Relaxed structures: Cmcm BaPd(010) on P4/mmm TaRu(101)

2 cells of BaPd(010) on 3 of TaRu(101), with [100] along [10-1]; the film is strained by +3.4% and −1.1% in the plane and −1.3% along its normal. The learned potential PET-MAD placed the film on the substrate, for up to three pairs of terminations. DFT then relaxed up to 6 Å on each side of the interface, with the rest of the substrate held and the rest of the film rigid, and the same atoms of each slab alone.

The interface (8 Ba, 8 Pd, 18 Ru and 18 Ta atoms), relaxed in r2SCAN+rVV10:
52
Lattice="0 4.5458 0 -9.1255 0 0 0 0 35.84" pbc="T T F"
Ta -6.083 3.039 6.516
Ta -3.041 3.039 6.516
Ta 0.001 3.039 6.516
Ru -7.602 0.77 6.727
Ru -4.56 0.77 6.727
Ru -1.518 0.77 6.727
Ta -6.084 0.764 8.767
Ta -3.042 0.764 8.767
Ta 0 0.764 8.767
Ru -7.606 3.041 8.78
Ru -4.564 3.041 8.78
Ru -1.523 3.041 8.78
Ru -7.605 0.712 11.046
Ru -4.563 0.712 11.046
Ru -1.521 0.712 11.046
Ta -6.084 2.985 11.046
Ta -3.042 2.985 11.046
Ta 0 2.985 11.046
Ta -9.124 0.245 13.264
Ta -6.085 0.246 13.261
Ta -3.046 0.245 13.264
Ru -7.604 2.473 13.431
Ru -4.566 2.473 13.431
Ru -1.522 2.475 13.44
Ru -7.591 0.194 15.576
Ru -4.579 0.195 15.576
Ru -1.522 0.187 15.607
Ta -9.123 2.472 15.589
Ta -6.085 2.473 15.602
Ta -3.047 2.473 15.589
Ru -7.601 2.484 17.635
Ru -4.57 2.484 17.635
Ru -1.523 2.504 17.676
Ta -9.1 0.213 17.86
Ta -3.071 0.213 17.86
Ta -6.086 0.216 18.117
Pd -1.523 0.348 20.003
Ba -8.309 2.566 20.62
Ba -3.875 2.565 20.621
Pd -6.097 0.286 20.897
Pd -8.271 0.349 22.9
Pd -3.968 0.349 22.908
Ba -1.546 2.655 23.613
Ba -6.111 2.636 23.732
Ba -8.392 0.384 26.245
Ba -3.829 0.384 26.245
Pd -6.111 2.662 27.066
Pd -1.548 2.662 27.066
Pd -8.396 2.653 28.529
Pd -3.833 2.653 28.529
Ba -6.112 0.383 29.532
Ba -1.549 0.383 29.532

The strained slab of Cmcm BaPd(010) alone (8 Ba and 8 Pd atoms), relaxed in r2SCAN+rVV10:
16
Lattice="0 4.5458 0 -9.1255 0 0 0 0 22.4" pbc="T T F"
Ba -8.41 2.95 6.664
Ba -3.844 2.957 6.665
Pd -6.122 0.682 7.682
Pd -1.567 0.688 7.673
Pd -8.414 0.685 9.126
Pd -3.844 0.688 9.139
Ba -6.127 2.957 9.953
Ba -1.563 2.959 9.954
Ba -8.409 0.679 12.449
Ba -3.846 0.679 12.449
Pd -6.128 2.957 13.269
Pd -1.565 2.957 13.269
Pd -8.413 2.948 14.732
Pd -3.85 2.948 14.732
Ba -6.129 0.678 15.736
Ba -1.566 0.678 15.736
